Relaxed surfaces of Pd2PtBi (Pmma)

Miller indices refer to the conventional cell with roughly a = 9.6 Å, b = 5.8 Å, c = 5.2 Å. A slab's termination, or an adsorbate's site, needn't be the most stable one. Unless it was free, the lattice is the bulk crystal's, which may come from another functional.

A (001) slab (8 Bi, 16 Pd and 8 Pt atoms), relaxed in r2SCAN with the first 14 atoms held:
32
Lattice="5.7786 0 0 0 9.406 0 0 0 23.847" pbc="T T F"
Pd 0 0 10.595
Bi 2.889 0 10.595
Pd 0 4.703 10.595
Bi 2.889 4.703 10.595
Pt 1.428 7.054 11.477
Pt 4.35 7.054 11.477
Bi 0 2.351 12.37
Pd 2.889 2.351 12.382
Pd 1.445 0 13.166
Pd 4.334 0 13.166
Pd 1.445 4.703 13.166
Pd 4.334 4.703 13.166
Pd 2.889 7.054 13.949
Bi 0 7.054 13.961
Bi 0 2.351 7.306
Pd 2.889 2.351 7.487
Pd 1.461 0.02 8.126
Pd 4.318 0.02 8.126
Pd 1.461 4.683 8.126
Pd 4.318 4.683 8.126
Bi 0 7.054 8.737
Pd 2.889 7.054 8.713
Pt 1.396 2.351 9.79
Pt 4.383 2.351 9.79
Pt 1.394 2.351 14.869
Pt 4.385 2.351 14.869
Pd 0 0.069 15.731
Bi 2.889 0.062 15.737
Pd 0 4.634 15.731
Bi 2.889 4.641 15.737
Pt 1.377 7.054 16.348
Pt 4.402 7.054 16.348

A (001) slab (16 Bi, 32 Pd and 16 Pt atoms), relaxed in r2SCAN with the first 28 atoms held:
64
Lattice="5.7786 0 0 0 18.8119 0 0 0 24.7407" pbc="T T F"
Pt 1.428 2.351 10.608
Pt 4.35 2.351 10.608
Pt 1.428 11.757 10.608
Pt 4.35 11.757 10.608
Pd 0 0 11.489
Bi 2.889 0 11.489
Pd 0 4.703 11.489
Bi 2.889 4.703 11.489
Pd 0 9.406 11.489
Bi 2.889 9.406 11.489
Pd 0 14.109 11.489
Bi 2.889 14.109 11.489
Pt 1.428 7.054 12.37
Pt 4.35 7.054 12.37
Pt 1.428 16.46 12.37
Pt 4.35 16.46 12.37
Bi 0 2.351 13.264
Pd 2.889 2.351 13.276
Bi 0 11.757 13.264
Pd 2.889 11.757 13.276
Pd 1.445 0 14.059
Pd 4.334 0 14.059
Pd 1.445 4.703 14.059
Pd 4.334 4.703 14.059
Pd 1.445 9.406 14.059
Pd 4.334 9.406 14.059
Pd 1.445 14.109 14.059
Pd 4.334 14.109 14.059
Pt 1.525 16.46 7.518
Pt 4.254 16.46 7.518
Bi 0 2.358 8.176
Bi 0 11.751 8.176
Pd 2.889 2.413 8.286
Pd 2.889 11.696 8.286
Pd 1.47 0.026 8.876
Pd 4.308 0.026 8.876
Pd 1.47 14.083 8.876
Pd 4.308 14.083 8.876
Pd 1.458 4.705 9.002
Pd 4.321 4.705 9.002
Pd 1.458 9.404 9.002
Pd 4.321 9.404 9.002
Bi 0 7.054 9.622
Pd 2.889 7.054 9.647
Bi 0 16.46 9.772
Pd 2.889 16.46 9.893
Pd 2.889 7.054 14.74
Bi 0 7.054 14.799
Pd 2.889 16.46 14.827
Bi 0 16.46 14.897
Pt 1.395 2.432 15.777
Pt 4.384 2.432 15.777
Pt 1.395 11.677 15.777
Pt 4.384 11.677 15.777
Pd 0 0.179 16.454
Bi 2.889 0.182 16.478
Pd 0 13.93 16.454
Bi 2.889 13.927 16.478
Pd 0 4.701 16.645
Bi 2.889 4.666 16.612
Pd 0 9.408 16.645
Bi 2.889 9.443 16.612
Pt 1.383 7.054 17.206
Pt 4.396 7.054 17.206

A (100) slab (8 Bi, 16 Pd and 8 Pt atoms), relaxed in r2SCAN with the first 16 atoms held:
32
Lattice="5.1403 0 0 0 5.7786 0 0 0 30.9204" pbc="T T F"
Pd 0 0 11.933
Pd 2.57 1.445 11.933
Bi 0 2.889 11.933
Pd 2.57 4.334 11.933
Bi 1.775 0 14.284
Pt 4.259 1.428 14.284
Pd 1.786 2.889 14.284
Pt 4.259 4.35 14.284
Pd 0 0 16.636
Pd 2.57 1.445 16.636
Bi 0 2.889 16.636
Pd 2.57 4.334 16.636
Bi 3.365 0 18.987
Pt 0.881 1.428 18.987
Pd 3.354 2.889 18.987
Pt 0.881 4.35 18.987
Bi 0.048 2.889 7.199
Pd 0.061 0 7.318
Pd 2.589 1.429 7.28
Pd 2.589 4.35 7.28
Bi 3.339 0 9.576
Pt 0.836 1.459 9.581
Pd 3.356 2.889 9.565
Pt 0.836 4.32 9.581
Pd 5.092 0 21.275
Bi 0.013 2.889 21.299
Pd 2.476 1.423 21.402
Pd 2.476 4.356 21.402
Pt 4.318 1.485 23.549
Pt 4.318 4.293 23.549
Pd 1.802 2.889 23.749
Bi 1.759 0 23.801

A (101) slab (12 Bi, 24 Pd and 12 Pt atoms), relaxed in r2SCAN with the first 21 atoms held:
48
Lattice="5.7786 0 0 0 10.7189 0 0 0 27.5622" pbc="T T F"
Bi 0 7.042 11.311
Pd 0 4.127 11.741
Bi 2.889 4.127 11.741
Pd 1.445 9.486 11.741
Pd 4.334 9.486 11.741
Bi 0 1.212 12.171
Pd 2.889 1.207 12.181
Pt 1.428 5.768 13.642
Pt 4.35 5.768 13.642
Pd 1.445 2.894 13.996
Pd 4.334 2.894 13.996
Pd 0 8.254 13.996
Bi 2.889 8.254 13.996
Pt 1.428 0.021 14.35
Pt 4.35 0.021 14.35
Bi 0 4.576 15.822
Pd 2.889 4.582 15.811
Pd 0 1.662 16.251
Bi 2.889 1.662 16.251
Pd 1.445 7.021 16.251
Pd 4.334 7.021 16.251
Pd 0 6.515 7.44
Bi 2.889 6.587 7.415
Pd 1.458 1.201 7.487
Pd 4.321 1.201 7.487
Bi 0 3.595 7.629
Pd 2.889 3.605 7.791
Pt 1.394 8.224 9.101
Pt 4.385 8.224 9.101
Pd 1.442 5.32 9.494
Pd 4.336 5.32 9.494
Pd 0 10.615 9.452
Bi 2.889 10.56 9.462
Pt 1.4 2.486 9.901
Pt 4.379 2.486 9.901
Pd 2.889 7.048 11.273
Bi 0 9.527 16.636
Pd 2.889 9.489 16.635
Pt 1.43 3.504 18.127
Pt 4.348 3.504 18.127
Pd 1.479 0.348 18.521
Pd 4.299 0.348 18.521
Pd 0 5.931 18.506
Bi 2.889 5.971 18.644
Pt 1.399 8.331 18.738
Pt 4.379 8.331 18.738
Bi 0 2.11 20.048
Pd 2.889 2.155 19.977

A (011) slab (12 Bi, 24 Pd and 12 Pt atoms), relaxed in r2SCAN with the first 18 atoms held:
48
Lattice="7.7341 0 0 0 9.406 0 0 0 25.7005" pbc="T T F"
Bi 2.237 2.351 10.789
Pt 3.898 7.054 11.071
Bi 5.575 0 11.383
Bi 5.575 4.703 11.383
Pt 7.253 2.351 11.696
Bi 1.18 7.054 11.977
Pd 2.788 0 12.344
Pd 2.788 4.703 12.344
Pd 4.388 2.351 12.718
Pt 6.081 7.054 13.013
Pd 0 0 13.304
Pd 0 4.703 13.304
Pt 1.653 2.351 13.594
Pd 3.346 7.054 13.889
Pd 4.946 0 14.264
Pd 4.946 4.703 14.264
Bi 6.554 2.351 14.63
Pt 0.481 7.054 14.911
Bi 1.089 0.041 7.619
Bi 1.089 4.662 7.619
Pt 7.417 7.054 7.62
Pt 2.627 2.351 8.092
Bi 4.592 7.054 8.192
Pd 6.145 4.706 8.589
Pd 6.145 9.403 8.589
Pd 7.596 2.351 8.81
Pt 1.876 7.054 9.161
Pt 4.991 2.351 9.321
Pd 3.44 4.709 9.333
Pd 3.44 9.4 9.333
Pd 6.715 7.054 10.213
Pd 0.678 0.025 10.389
Pd 0.678 4.678 10.389
Bi 2.181 4.731 15.175
Bi 2.181 9.378 15.175
Pt 3.643 2.351 15.531
Bi 5.656 7.054 16.008
Pd 7.158 0.026 16.343
Pd 7.158 4.677 16.343
Pd 0.848 2.351 16.883
Pt 3.034 7.054 16.885
Pd 4.47 0.016 17.104
Pd 4.47 4.687 17.104
Pt 5.885 2.351 17.254
Pd 0.44 7.054 17.543
Pd 1.806 4.742 17.843
Pd 1.806 9.367 17.843
Bi 3.269 2.351 18.326
